Relaxed structures from a DFT study of interstitial H in amorphous In-Ga-Zn oxide (In:Ga:Zn = 3:1:2)

They can include metastable forms and reference structures, such as a clean host or a free molecule. Learned potentials proposed many of the starting structures, and made any amorphous part.

A periodic cell (Ga12HIn36O96Zn24, charge -1), relaxed in r2SCAN:
169
Lattice="12.8884 0 0 0 12.8884 0 0 0 12.8884" pbc="T T T"
In 10.5 2.071 0.009
Zn 3.47 1.21 0.133
In 9.183 5.185 0.093
In 1.339 5.569 0.121
In 0.551 12.344 0.137
O 9.8 10.364 0.212
O 9.076 0.341 0.322
O 4.369 2.903 0.512
In 6.503 3.036 0.504
O 10.589 7.003 0.455
O 12.761 9.859 0.485
O 8.604 2.843 0.727
O 4.793 10.433 1.161
O 1.947 1.028 1.254
O 0.485 7.189 1.294
O 7.965 7.57 1.373
Zn 11.229 10.758 1.42
Ga 5.663 12.227 1.44
In 6.431 9.126 1.487
In 0.312 2.395 1.582
O 0.27 4.516 1.585
Zn 6.453 6.056 1.586
O 5.043 7.43 1.574
O 7.354 11.366 1.614
In 1.472 9.057 1.698
O 6.538 1.11 1.907
Ga 8.409 1.36 1.933
O 12.377 12.376 1.919
O 9.8 5.12 2.094
In 11.725 6.045 2.135
O 11.127 2.185 2.189
O 6.096 4.229 2.241
O 2.188 10.989 2.153
Zn 4.226 3.667 2.41
O 3.013 5.097 2.746
Zn 2.925 0.952 2.969
O 4.618 12.456 2.993
O 9.176 0.245 3.199
In 8.898 6.891 3.195
In 4.01 10.385 3.244
O 10.496 10.851 3.211
Zn 11.089 0.372 3.304
O 2.849 8.508 3.289
O 1.12 2.507 3.479
O 8.214 2.673 3.457
O 6.076 9.709 3.452
In 8.41 11.058 3.452
In 0.75 11.68 3.547
In 10.19 3.587 3.634
O 6.844 6.525 3.601
O 10.897 7.373 3.568
O 0.169 9.62 3.594
In 3.914 6.691 3.699
O 4.155 2.262 3.795
In 1.247 4.603 3.825
In 5.821 0.953 3.964
O 11.997 4.886 4.074
In 7.016 4.298 4.2
O 8.736 8.998 4.189
O 2.222 0.015 4.498
In 11.006 9.321 4.479
O 8.983 5.132 4.569
O 12.389 0.064 4.787
O 1.74 6.497 4.756
In 6.753 8.345 4.847
O 7.331 12.248 4.824
Zn 8.482 1.232 4.892
O 5.138 4.7 5.035
In 1.355 8.621 5.013
O 10.18 2.083 5.243
Zn 11.461 6.304 5.293
O 3.745 10.343 5.325
In 0.984 1.765 5.4
O 4.82 7.443 5.466
O 6.669 1.941 5.594
Zn 3.853 3.345 5.591
O 1.964 3.838 5.734
O 12.149 8.065 5.871
O 1.148 10.566 6.205
In 3.002 11.999 6.295
Zn 8.926 5.76 6.412
O 7.503 7.116 6.405
Ga 6.698 11.521 6.433
O 6.59 9.709 6.504
O 10.879 10.504 6.463
Zn 4.174 8.935 6.555
O 5.18 12.563 6.646
O 12.518 2.813 6.739
In 2.15 5.94 6.731
H 10.537 5.926 6.687
In 12.566 12.01 6.739
O 7.443 4.503 6.828
In 5.748 5.828 6.767
Ga 10.815 2.144 6.935
O 2.246 8.109 6.9
O 1.446 0.512 7.012
Ga 5.656 1.43 7.068
O 3.957 2.075 7.113
Zn 11.06 8.649 7.387
Zn 9.745 11.715 7.461
O 3.908 5.282 7.552
O 11.09 0.431 7.664
O 7.902 12.084 7.717
O 0.548 5.501 7.979
In 7.369 8.429 8.044
O 9.678 3.005 8.087
In 1.118 9.441 8.055
Ga 7.895 3.462 8.226
Ga 0.408 3.685 8.152
O 9.484 8.096 8.335
O 4.6 9.096 8.437
O 6.56 2.182 8.531
O 3.031 11.846 8.492
In 2.703 1.193 8.655
O 12.863 11.175 8.719
O 6.235 6.685 8.823
O 12.365 8.461 8.92
O 2.008 3.233 9.093
Zn 3.264 4.763 9.314
Zn 4.49 7.388 9.389
Ga 3.779 10.426 9.379
Zn 12.731 6.523 9.47
O 10.043 11.54 9.465
O 12.192 3.151 9.562
Zn 8.062 11.352 9.57
O 10.925 5.823 9.657
O 7.439 9.572 9.689
In 11.477 0.346 9.815
O 2.841 6.605 9.807
O 0.862 0.784 9.855
O 8.097 4.307 9.858
Ga 9.857 7.247 9.915
O 2.112 9.668 9.907
In 10.255 3.842 10.033
O 4.324 1.154 10.113
Ga 5.586 2.5 10.111
In 11.489 10.201 10.088
Zn 1.298 11.733 10.193
O 4.925 4.221 10.422
In 6.74 5.77 10.7
O 10.065 1.618 10.764
In 0.734 2.547 10.937
Zn 2.106 7.98 10.936
O 4.756 10.75 10.883
Zn 6.143 9.34 11.042
O 10.655 8.578 11.064
Zn 5.461 12.63 11.052
O 8.578 6.838 11.212
O 7.463 12.181 11.245
O 12.23 11.812 11.272
Zn 8.304 1.07 11.387
O 0.512 6.832 11.361
O 5.354 7.541 11.38
O 6.668 2.058 11.511
O 2.208 11.953 11.912
Zn 3.78 4.144 12.043
O 1.848 3.704 12.131
O 10.643 4.046 12.095
In 12.171 8.052 12.522
O 7.325 9.669 12.53
O 12.567 1.578 12.586
In 9.045 8.428 12.63
Zn 3.546 10.761 12.596
O 7.051 5.097 12.714
O 2.793 8.723 12.709
O 3.343 5.859 12.758
Ga 4.172 7.456 12.835
O 4.815 12.818 12.837
Ga 8.321 11.451 12.855

A periodic cell (Ga12HIn36O96Zn24, charge -1), relaxed in HSE06:
169
Lattice="12.8884 0 0 0 12.8884 0 0 0 12.8884" pbc="T T T"
In 10.514 2.061 0.025
In 1.31 5.585 0.034
In 9.21 5.194 0.06
O 3.338 5.801 0.085
In 0.541 12.379 0.108
Zn 3.513 1.25 0.194
O 9.781 10.343 0.248
O 9.08 0.305 0.359
O 10.58 6.988 0.424
O 4.375 2.949 0.539
In 6.511 3.039 0.511
O 12.767 9.826 0.493
O 8.601 2.798 0.717
O 4.786 10.437 1.157
O 1.958 1.048 1.265
O 0.457 7.166 1.265
O 7.971 7.581 1.393
Zn 11.251 10.741 1.409
Zn 6.519 6.064 1.493
O 5.073 7.429 1.506
In 6.426 9.139 1.482
Ga 5.644 12.206 1.451
In 0.324 2.409 1.609
O 0.356 4.52 1.571
O 7.34 11.329 1.647
In 1.462 9.003 1.713
O 6.542 1.082 1.937
Ga 8.404 1.346 1.939
O 12.408 12.362 1.903
O 9.775 5.13 2.061
In 11.715 6.018 2.117
O 11.145 2.179 2.171
O 6.105 4.262 2.219
O 2.19 10.916 2.186
Zn 4.223 3.732 2.431
Zn 2.94 0.938 2.986
O 4.608 12.431 3.004
O 3.143 5.189 3.058
O 9.186 0.274 3.24
In 8.883 6.897 3.196
O 10.515 10.87 3.208
Zn 11.11 0.375 3.276
O 2.812 8.399 3.344
In 3.969 10.361 3.255
O 8.229 2.695 3.44
O 5.922 9.543 3.438
In 8.459 11.104 3.444
O 1.146 2.539 3.504
In 4.312 6.83 3.511
O 10.898 7.374 3.527
In 0.748 11.659 3.542
In 10.174 3.616 3.621
O 6.712 6.563 3.573
O 0.154 9.617 3.569
O 4.191 2.249 3.769
In 1.254 4.636 3.813
In 5.825 0.899 3.982
O 11.939 4.805 3.964
O 8.709 9.019 4.124
In 7.012 4.297 4.157
In 10.974 9.316 4.442
O 8.903 5.18 4.515
O 2.203 12.886 4.488
O 12.397 0.073 4.779
O 7.291 12.187 4.79
Zn 8.499 1.294 4.901
O 1.03 6.446 4.916
In 6.782 8.382 4.892
In 1.279 8.582 4.982
O 5.263 4.581 5.175
Zn 11.755 6.335 5.236
O 10.181 2.153 5.272
O 3.746 10.355 5.329
In 0.961 1.748 5.389
Zn 3.869 3.291 5.528
O 4.851 7.413 5.475
O 6.7 1.874 5.594
O 2.026 3.904 5.724
O 12.05 8.207 5.88
O 1.127 10.576 6.191
In 2.985 11.986 6.291
Zn 8.986 5.771 6.382
O 7.538 7.133 6.398
Ga 6.691 11.535 6.438
Zn 4.106 8.884 6.501
O 6.644 9.727 6.524
O 10.823 10.592 6.456
H 10.624 5.917 6.556
O 5.171 12.577 6.638
O 12.553 2.833 6.743
In 2.116 5.915 6.653
In 12.541 12.007 6.729
In 5.803 5.813 6.779
O 2.19 8.087 6.832
O 7.528 4.543 6.905
O 1.464 0.521 6.994
Ga 10.84 2.183 6.951
Ga 5.682 1.432 7.082
O 3.994 2.099 7.127
Zn 10.976 8.736 7.385
Zn 9.72 11.797 7.475
O 3.895 5.592 7.649
O 11.117 0.468 7.677
O 7.872 12.135 7.725
In 1.072 9.435 8.004
O 9.708 2.993 8.139
O 0.637 5.491 8.056
In 7.362 8.422 8.053
Ga 0.433 3.682 8.175
Ga 7.93 3.476 8.277
O 9.457 8.112 8.366
O 4.54 9.042 8.387
O 6.579 2.203 8.539
O 3.032 11.829 8.483
In 2.731 1.182 8.636
O 12.849 11.176 8.704
O 6.269 6.683 8.824
O 12.332 8.483 8.895
O 2.035 3.2 9.065
Zn 4.423 7.275 9.208
Zn 3.233 4.753 9.31
Ga 3.768 10.383 9.346
Zn 12.69 6.542 9.447
O 10.034 11.553 9.467
O 12.214 3.162 9.58
Zn 8.045 11.363 9.572
O 10.904 5.83 9.672
O 7.37 9.605 9.66
In 11.466 0.343 9.82
O 2.088 9.639 9.839
O 0.876 0.779 9.852
O 8.125 4.305 9.913
Ga 9.855 7.265 9.931
O 4.355 1.127 10.08
Ga 5.596 2.488 10.12
In 10.28 3.841 10.056
O 2.946 6.526 10.086
In 11.48 10.215 10.073
Zn 1.303 11.726 10.165
O 4.926 4.201 10.421
In 6.746 5.783 10.698
O 10.081 1.6 10.806
In 0.749 2.523 10.932
Zn 2.081 8.011 10.923
O 4.726 10.709 10.865
Zn 6.128 9.292 11.043
O 10.655 8.605 11.065
Zn 5.433 12.587 11.058
O 8.578 6.858 11.222
O 0.48 6.867 11.343
O 12.213 11.819 11.263
O 7.459 12.175 11.269
Zn 8.3 1.065 11.441
O 5.411 7.487 11.425
O 6.664 2.065 11.533
O 2.168 11.888 11.913
O 1.853 3.762 12.023
Zn 3.789 4.188 12.042
O 10.656 4.029 12.11
In 12.149 8.057 12.524
O 7.322 9.659 12.532
O 12.595 1.593 12.602
In 9.039 8.426 12.642
Zn 3.527 10.717 12.592
O 7.096 5.078 12.695
O 2.792 8.684 12.713
Ga 4.152 7.396 12.779
O 4.814 12.827 12.848
Ga 8.309 11.431 12.87
